Relaxed crystal structures

Ti8O13 (R-3), relaxed in r2SCAN+U:
{"group": "R-3", "cell": {"a": 7.906, "c": 14.03}, "sites": [["Ti", "6c", 0, 0, 0.2709], ["Ti", "18f", 0.0141, 0.2433, 0.9159], ["O", "3a", 0, 0, 0], ["O", "18f", 0.0177, 0.2007, 0.1684], ["O", "18f", 0.0821, 0.2398, 0.6659]]}

Ti3O5 (C2/c), relaxed in r2SCAN+U:
{"group": "C2/c", "cell": {"a": 10.406, "b": 5.056, "c": 7.191, "beta": 112.79}, "sites": [["Ti", "4a", 0, 0, 0], ["Ti", "8f", 0.1324, 0.4899, 0.227], ["O", "8f", 0.1849, 0.1469, 0.6538], ["O", "8f", 0.0744, 0.6652, 0.442], ["O", "4e", 0, 0.1877, 0.25]]}

Ti5O9 (P-1), relaxed in r2SCAN+U:
{"group": "P-1", "cell": {"a": 5.636, "b": 7.122, "c": 8.911, "alpha": 97.23, "beta": 112.91, "gamma": 108.5}, "sites": [["Ti", "1a", 0, 0, 0], ["Ti", "1c", 0, 0.5, 0], ["Ti", "2i", 0.5627, 0.352, 0.2084], ["Ti", "2i", 0.5503, 0.8526, 0.2033], ["Ti", "2i", 0.1395, 0.6747, 0.417], ["Ti", "2i", 0.1535, 0.1768, 0.4224], ["O", "2i", 0.361, 0.6531, 0.9818], ["O", "2i", 0.9188, -0.0108, 0.2096], ["O", "2i", 0.482, 0.3026, 0.4147], ["O", "2i", 0.767, 0.3016, 0.7608], ["O", "2i", 0.2334, -0.0228, 0.5437], ["O", "2i", 0.1755, 0.3053, 0.0839], ["O", "2i", 0.7301, 0.6513, 0.3248], ["O", "2i", 0.5905, 0.9556, 0.8609], ["O", "2i", 0.0554, 0.6382, 0.6323]]}

Ti5O9 (P-1), relaxed in r2SCANh:
{"group": "P-1", "cell": {"a": 5.589, "b": 7.093, "c": 8.888, "alpha": 97.34, "beta": 112.86, "gamma": 108.68}, "sites": [["Ti", "1a", 0, 0, 0], ["Ti", "1c", 0, 0.5, 0], ["Ti", "2i", 0.566, 0.3524, 0.2089], ["Ti", "2i", 0.5486, 0.8527, 0.203], ["Ti", "2i", 0.1323, 0.6717, 0.4147], ["Ti", "2i", 0.1569, 0.1757, 0.4232], ["O", "2i", 0.3614, 0.6532, 0.9829], ["O", "2i", 0.9204, -0.01, 0.2105], ["O", "2i", 0.4899, 0.303, 0.418], ["O", "2i", 0.7723, 0.3031, 0.7595], ["O", "2i", 0.2321, -0.0266, 0.5419], ["O", "2i", 0.1713, 0.3048, 0.0823], ["O", "2i", 0.7316, 0.6545, 0.3271], ["O", "2i", 0.5919, 0.9576, 0.8609], ["O", "2i", 0.0473, 0.6351, 0.6309]]}

Ti6O11 (P1), relaxed in r2SCAN+U:
{"group": "P1", "cell": {"a": 5.604, "b": 7.145, "c": 9.724, "alpha": 89.64, "beta": 79.58, "gamma": 71.45}, "sites": [["Ti", "1a", 0, 0, 0], ["Ti", "1a", 0.0038, 0.5014, 0.0021], ["Ti", "1a", 0.0455, 0.561, 0.352], ["Ti", "1a", 0.054, 0.0583, 0.3479], ["Ti", "1a", 0.4115, 0.6653, 0.4837], ["Ti", "1a", 0.4209, 0.1617, 0.4788], ["Ti", "1a", 0.4548, 0.2227, 0.8352], ["Ti", "1a", 0.4602, 0.7212, 0.8331], ["Ti", "1a", 0.5414, 0.7924, 0.1739], ["Ti", "1a", 0.548, 0.2961, 0.1719], ["Ti", "1a", 0.9204, 0.4236, 0.6599], ["Ti", "1a", 0.9274, 0.9275, 0.6565], ["O", "1a", 0.0151, 0.3287, 0.452], ["O", "1a", 0.0427, 0.6611, 0.5601], ["O", "1a", 0.1236, 0.8692, 0.7994], ["O", "1a", 0.1425, 0.2116, 0.9352], ["O", "1a", 0.1784, 0.4358, 0.1732], ["O", "1a", 0.2268, 0.7594, 0.3087], ["O", "1a", 0.237, 0.9646, 0.5235], ["O", "1a", 0.2862, 0.2876, 0.6577], ["O", "1a", 0.3446, 0.4998, 0.8827], ["O", "1a", 0.365, 0.8382, 0.0214], ["O", "1a", 0.4225, 0.0618, 0.2719], ["O", "1a", 0.4462, 0.3956, 0.381], ["O", "1a", 0.5825, 0.5982, 0.6355], ["O", "1a", 0.6038, 0.9399, 0.7638], ["O", "1a", 0.6278, 0.1675, 0.993], ["O", "1a", 0.6589, 0.508, 0.1222], ["O", "1a", 0.7132, 0.6894, 0.3462], ["O", "1a", 0.7521, 0.0326, 0.4862], ["O", "1a", 0.8005, 0.2154, 0.7126], ["O", "1a", 0.8266, 0.5593, 0.8369], ["O", "1a", 0.8603, 0.7903, 0.0724], ["O", "1a", 0.8828, 0.132, 0.1984]]}

Ti3O5 (Cc), relaxed in r2SCAN+U:
{"group": "Cc", "cell": {"a": 10.278, "b": 5.163, "c": 7.098, "beta": 111.79}, "sites": [["Ti", "4a", 0.0053, -0.0024, 0.009], ["Ti", "4a", 0.1367, 0.4932, 0.2313], ["Ti", "4a", 0.8737, 0.5006, 0.787], ["O", "4a", 0.1865, 0.174, 0.6663], ["O", "4a", 0.8109, 0.8555, 0.3519], ["O", "4a", 0.0865, 0.6499, 0.4557], ["O", "4a", 0.9213, 0.3447, 0.5647], ["O", "4a", 0.0079, 0.2033, 0.2559]]}

Ti7O13 (P-1), relaxed in r2SCAN+U:
{"group": "P-1", "cell": {"a": 5.585, "b": 7.147, "c": 11.329, "alpha": 83.6, "beta": 90.61, "gamma": 108.53}, "sites": [["Ti", "1a", 0, 0, 0], ["Ti", "1c", 0, 0.5, 0], ["Ti", "2i", 0.3901, 0.2391, 0.1426], ["Ti", "2i", 0.3904, 0.7403, 0.1464], ["Ti", "2i", 0.7907, 0.4919, 0.2948], ["Ti", "2i", 0.785, 0.9963, 0.2921], ["Ti", "2i", 0.2061, 0.7128, 0.4426], ["Ti", "2i", 0.2133, 0.2143, 0.4462], ["O", "2i", 0.7581, 0.9046, 0.1419], ["O", "2i", 0.0406, 0.5814, 0.1726], ["O", "2i", 0.5083, 0.5045, 0.2046], ["O", "2i", 0.291, 0.9727, 0.1056], ["O", "2i", 0.149, 0.1326, 0.2947], ["O", "2i", 0.5472, 0.3464, 0.44], ["O", "2i", 0.4372, 0.8156, 0.3142], ["O", "2i", 0.7969, 0.0416, 0.4697], ["O", "2i", 0.8681, 0.7357, 0.3773], ["O", "2i", 0.6847, 0.217, 0.2487], ["O", "2i", 0.0468, 0.4225, 0.4091], ["O", "2i", 0.6275, 0.326, 0.011], ["O", "2i", 0.1184, 0.2744, 0.0558]]}

Ti16O31 (Amm2), relaxed in r2SCAN+U:
{"group": "Amm2", "cell": {"a": 5.958, "b": 12.954, "c": 13.159}, "sites": [["Ti", "2a", 0, 0, 0.978], ["Ti", "2a", 0, 0, 0.5112], ["Ti", "2b", 0.5, 0, 0.0105], ["Ti", "2b", 0.5, 0, 0.507], ["Ti", "4d", 0, 0.2504, 0.2442], ["Ti", "4e", 0.5, 0.2497, 0.2438], ["Ti", "4c", 0.2682, 0, 0.2632], ["Ti", "4c", 0.2661, 0, 0.7509], ["Ti", "8f", 0.2495, 0.2503, -0.0039], ["O", "2a", 0, 0, 0.8437], ["O", "2a", 0, 0, 0.3368], ["O", "2a", 0, 0, 0.6495], ["O", "2b", 0.5, 0, 0.1535], ["O", "2b", 0.5, 0, 0.8548], ["O", "2b", 0.5, 0, 0.3551], ["O", "2b", 0.5, 0, 0.6485], ["O", "4d", 0, 0.253, 0.0959], ["O", "4d", 0, 0.2519, 0.401], ["O", "4e", 0.5, 0.2501, 0.0956], ["O", "4e", 0.5, 0.251, 0.4012], ["O", "8f", 0.2468, 0.1513, 0.2457], ["O", "8f", 0.2525, 0.1534, 0.7484], ["O", "8f", 0.2421, 0.0966, 0.0055], ["O", "8f", 0.2499, 0.4023, -0.0022]]}

Ti16O31 (Cm), relaxed in r2SCAN+U:
{"group": "Cm", "cell": {"a": 13.147, "b": 12.952, "c": 5.967, "beta": 90.16}, "sites": [["Ti", "2a", 0.978, 0, 0], ["Ti", "2a", 0.5096, 0, 0.0005], ["Ti", "2a", 0.0104, 0, 0.4991], ["Ti", "2a", 0.5073, 0, 0.5002], ["Ti", "4b", 0.2438, 0.2503, -0.0012], ["Ti", "4b", 0.2435, 0.2498, 0.4987], ["Ti", "2a", 0.264, 0, 0.2584], ["Ti", "2a", 0.2625, 0, 0.7239], ["Ti", "2a", 0.7518, 0, 0.269], ["Ti", "2a", 0.7486, 0, 0.7424], ["Ti", "4b", 0.9958, 0.2504, 0.2486], ["Ti", "4b", 0.9957, 0.2503, 0.7496], ["O", "2a", 0.8437, 0, 0.0071], ["O", "2a", 0.3377, 0, 0.9895], ["O", "2a", 0.6482, 0, 0.0071], ["O", "2a", 0.1531, 0, 0.5035], ["O", "2a", 0.8533, 0, 0.49], ["O", "2a", 0.3549, 0, 0.5045], ["O", "2a", 0.6486, 0, 0.4905], ["O", "4b", 0.0954, 0.2529, -0.0004], ["O", "4b", 0.4006, 0.2519, -0.002], ["O", "4b", 0.0952, 0.2501, 0.4984], ["O", "4b", 0.4007, 0.251, 0.4992], ["O", "4b", 0.246, 0.1515, 0.2449], ["O", "4b", 0.2444, 0.1506, 0.752], ["O", "4b", 0.748, 0.1534, 0.251], ["O", "4b", 0.7478, 0.1541, 0.7465], ["O", "4b", 0.0058, 0.0966, 0.2414], ["O", "4b", 0.0042, 0.0964, 0.7567], ["O", "4b", 0.9956, 0.4022, 0.2493], ["O", "4b", 0.9991, 0.4022, 0.7486]]}
